Relaxed point defects in BaPbO2 (P21/c)

Each is one defect in a periodic cell, named by the atoms that it adds and removes. Nearby atoms may have rearranged, and its site needn't be the most stable one. Unless it was free, the lattice is the bulk crystal's, which may come from another functional.

N in place of one O atom (Ba12NO23Pb12, charge +1), loosely relaxed in r2SCAN+rVV10:
48
Lattice="0.2142 7.4974 -6.074 7.7079 0 -6.0736 -7.2794 -7.4974 -6.0745" pbc="T T T"
Ba 1.471 0.694 -16.627
O -0.795 -0.683 -16.51
O 1.791 0.681 -13.906
Ba -0.534 -0.579 -13.84
Ba 1.411 3.241 -13.704
Pb -4.231 -0.869 -13.604
O -0.995 -3.024 -13.4
O -0.943 -5.718 -12.172
O 1.836 -1.797 -12.197
O -1.127 1.66 -12.214
O -5.572 -1.556 -12.019
Ba 1.174 0.606 -10.989
O 1.73 3.088 -10.901
Pb -2.368 -6.55 -10.678
Ba -0.657 -3.156 -10.696
Pb -4.397 -2.886 -10.689
Ba 7.016 4.301 -10.653
Pb 3.122 -2.59 -10.554
Pb -2.425 0.909 -10.595
Pb 5.155 0.858 -10.606
Pb 3.14 4.618 -10.495
O 1.73 -4.217 -10.39
O -1.073 -0.703 -10.32
O 6.409 2.042 -9.163
O -1.183 -5.446 -9.149
O -5.765 -2.167 -9.097
O -1.118 2.022 -9.138
N 1.772 -1.472 -8.943
O 1.797 5.384 -8.92
O 1.839 -0.038 -8.553
O -5.763 -6.71 -7.835
Pb -4.533 -0.958 -7.675
Ba -0.638 -0.604 -7.674
Ba 1.134 3.035 -7.704
Pb -2.516 -4.622 -7.589
Pb 5.027 2.795 -7.624
Pb -2.445 2.804 -7.546
Ba -6.357 -4.254 -7.419
O -1.103 -3.046 -7.272
Pb 3.361 -1.107 -7.317
O -1.048 4.404 -7.272
O -1.193 1.614 -6.133
O 1.814 -1.553 -5.877
O 1.572 3.011 -5.14
Ba -0.8 -3.194 -4.601
Ba 1.049 0.609 -4.372
O -1.208 -0.741 -4.151
Ba -0.715 -0.603 -1.481

N in place of one O atom (Ba12NO23Pb12, charge +3, atomic moments summing to 1.5 μB), loosely relaxed in r2SCAN+rVV10:
48
Lattice="0.2142 7.4974 -6.074 7.7079 0 -6.0736 -7.2794 -7.4974 -6.0745" pbc="T T T"
Ba 1.389 0.613 -16.724
Ba -0.585 -0.485 -13.832
O 1.757 0.72 -13.821
Pb -4.292 -0.841 -13.603
O -0.98 -2.991 -13.52
O 5.743 4.757 -13.079
O -0.92 -5.699 -12.165
O -0.962 1.9 -12.231
O 2.03 -1.827 -12.122
Ba 1.283 0.659 -11.05
Pb 3.394 -3.006 -10.9
Ba -0.616 -3.048 -10.83
Pb -4.505 -2.813 -10.698
Pb -2.351 1.073 -10.713
Pb -2.381 -6.385 -10.634
O 1.752 -4.297 -10.585
Pb 5.181 0.862 -10.648
Ba 6.842 4.356 -10.515
O -0.971 -0.54 -10.378
O 6.309 6.857 -10.383
Pb 3.203 4.28 -10.112
O 1.742 2.792 -9.876
O -1.1 -5.325 -9.179
O -5.833 -1.954 -9.131
O 6.366 1.963 -9.121
O -1.296 2.293 -9.117
O 1.76 5.595 -9.062
N 2.643 -1.719 -8.865
O 1.622 -1.017 -8.87
Ba 1.19 -4.277 -7.901
O -5.8 -6.668 -7.848
Ba -0.837 -0.414 -7.757
Pb -4.53 -0.872 -7.711
Pb -2.413 -4.453 -7.641
Ba -6.359 -4.224 -7.573
Pb 5.005 2.802 -7.573
O -0.995 -2.865 -7.46
Pb -2.749 2.741 -7.54
Ba 0.819 3.371 -7.487
Pb 3.803 -1.343 -6.711
O -1.248 1.811 -6.182
O 1.495 5.814 -6.101
O 2.128 -2.496 -5.994
O 1.442 3.055 -4.883
Ba -0.52 -3.155 -4.771
O -1.114 -0.714 -4.351
Ba 1.136 0.605 -4.403
Ba -0.776 -0.456 -1.606

N in place of one O atom (Ba12NO23Pb12, charge +2, atomic moments summing to 0.7 μB), loosely relaxed in r2SCAN+rVV10:
48
Lattice="0.2142 7.4974 -6.074 7.7079 0 -6.0736 -7.2794 -7.4974 -6.0745" pbc="T T T"
Ba 1.42 0.618 -16.69
O -0.878 -0.627 -16.367
Ba -0.542 -0.479 -13.764
O 1.789 0.742 -13.791
Pb -4.284 -0.833 -13.596
O -0.973 -2.998 -13.5
O 5.747 4.776 -13.094
O -0.94 -5.723 -12.168
O -0.982 1.912 -12.225
O 1.992 -1.802 -12.136
Ba 1.296 0.622 -10.976
Pb 3.365 -2.969 -10.854
Ba -0.608 -3.046 -10.799
Pb -4.495 -2.821 -10.69
Pb 5.192 0.86 -10.66
Pb -2.374 1.109 -10.707
Pb -2.363 -6.444 -10.609
O 1.716 -4.315 -10.618
Ba 6.839 4.371 -10.523
O -1.023 -0.531 -10.416
Pb 3.199 4.339 -10.181
O 1.754 2.825 -9.904
O -1.079 -5.328 -9.175
O -5.805 -1.965 -9.118
O 6.344 1.976 -9.121
O -1.265 2.287 -9.111
O 1.771 5.609 -9.05
N 2.701 -1.821 -8.937
O 1.558 -1.18 -8.92
O -5.803 -6.668 -7.852
Ba 1.185 -4.252 -7.906
Ba -0.764 -0.434 -7.796
Pb -2.436 -4.468 -7.659
Pb -4.515 -0.872 -7.678
Pb 4.997 2.808 -7.565
Ba -6.34 -4.217 -7.525
O -1.036 -2.866 -7.461
Pb -2.72 2.761 -7.533
Ba 0.838 3.385 -7.501
Pb 3.662 -1.309 -6.925
O -1.216 1.797 -6.185
O 1.508 5.815 -6.093
O 2.035 -2.437 -5.995
O 1.444 3.054 -4.89
Ba -0.543 -3.155 -4.78
Ba 1.149 0.593 -4.409
O -1.107 -0.709 -4.306
Ba -0.792 -0.453 -1.573

N in place of one O atom (Ba12NO23Pb12, charge -1), loosely relaxed in r2SCAN+rVV10:
48
Lattice="0.2142 7.4974 -6.074 7.7079 0 -6.0736 -7.2794 -7.4974 -6.0745" pbc="T T T"
Ba 1.475 0.569 -16.671
O -0.8 -0.731 -16.353
O 1.884 0.728 -14.039
Ba -0.392 -0.554 -13.673
Ba 1.401 3.204 -13.622
O -0.905 -3.039 -13.339
O -1.063 -5.831 -12.176
O 1.876 -1.671 -12.186
O -1.092 1.695 -12.185
O 1.768 -4.497 -11.042
O 1.769 3.026 -10.921
Pb -4.348 -2.855 -10.681
Pb 3.131 4.646 -10.657
Pb -2.387 -6.627 -10.594
Ba -0.477 -3.188 -10.635
Pb 3.118 -2.848 -10.633
Ba 1.288 0.525 -10.555
Pb -2.403 0.903 -10.601
Pb 5.106 0.862 -10.6
Ba 6.963 4.292 -10.635
O -1.033 -0.703 -10.33
O -1.148 -5.449 -9.145
O -5.666 -2.061 -9.111
N 1.816 -2.039 -9.093
O -1.172 2.069 -9.139
O 6.297 2.057 -9.138
O 1.828 5.45 -9.066
O 1.648 0.76 -7.862
Ba -0.592 -0.585 -7.651
Pb -2.502 -4.635 -7.591
Ba -6.304 -4.28 -7.561
Pb -4.467 -0.884 -7.629
Pb 3.015 -0.916 -7.636
Ba 1.175 3.211 -7.582
Pb 3.035 6.646 -7.629
Pb -2.49 2.848 -7.549
Pb 4.995 2.858 -7.545
O -1.129 -3.044 -7.275
O -1.127 4.453 -7.222
O -1.267 1.663 -6.094
O 1.717 5.838 -6.052
O 1.657 -1.701 -5.995
O 1.552 3.05 -4.912
Ba -0.761 -3.202 -4.609
Ba 1.063 0.563 -4.562
O -1.214 -0.722 -4.196
O 1.429 0.727 -1.881
Ba -0.853 -0.563 -1.545

N in place of one O atom (Ba12NO23Pb12, atomic moments summing to 0.7 μB), loosely relaxed in r2SCAN+rVV10:
48
Lattice="0.2142 7.4974 -6.074 7.7079 0 -6.0736 -7.2794 -7.4974 -6.0745" pbc="T T T"
Ba 1.494 0.572 -16.694
O -0.786 -0.719 -16.38
O 1.882 0.722 -14.024
Ba -0.394 -0.575 -13.713
Ba 1.356 3.163 -13.611
O -0.901 -3.045 -13.344
O -1.061 -5.815 -12.178
O -1.035 1.671 -12.183
O 1.943 -1.654 -12.145
O 1.773 -4.45 -11.011
O 1.753 3.051 -10.961
Ba -0.549 -3.225 -10.669
Pb -4.357 -2.866 -10.679
Pb 3.197 -2.867 -10.738
Ba 6.955 4.296 -10.665
Pb 3.131 4.651 -10.658
Pb -2.384 -6.621 -10.6
Ba 1.285 0.586 -10.63
Pb -2.364 0.858 -10.61
Pb 5.099 0.876 -10.596
O -0.967 -0.725 -10.291
O -1.152 -5.451 -9.138
O -5.664 -2.053 -9.097
N 1.845 -2.055 -9.087
O -1.186 2.055 -9.142
O 6.323 2.054 -9.145
O 1.815 5.437 -9.074
O 1.65 0.707 -7.985
Pb -4.441 -0.871 -7.652
Pb -2.491 -4.66 -7.566
Ba -6.309 -4.298 -7.592
Pb 3.068 -0.847 -7.573
Ba -0.63 -0.57 -7.616
Pb -2.508 2.855 -7.572
Pb 5 2.855 -7.568
Ba 1.171 3.191 -7.591
Pb 3.035 6.621 -7.627
O -1.127 4.447 -7.261
O -1.137 -3.049 -7.246
O -1.301 1.673 -6.11
O 1.712 5.821 -6.053
O 1.688 -1.668 -6.025
O 1.542 3.04 -4.915
Ba -0.771 -3.195 -4.574
Ba 1.046 0.567 -4.519
O -1.232 -0.716 -4.206
O 1.438 0.716 -1.862
Ba -0.841 -0.568 -1.539
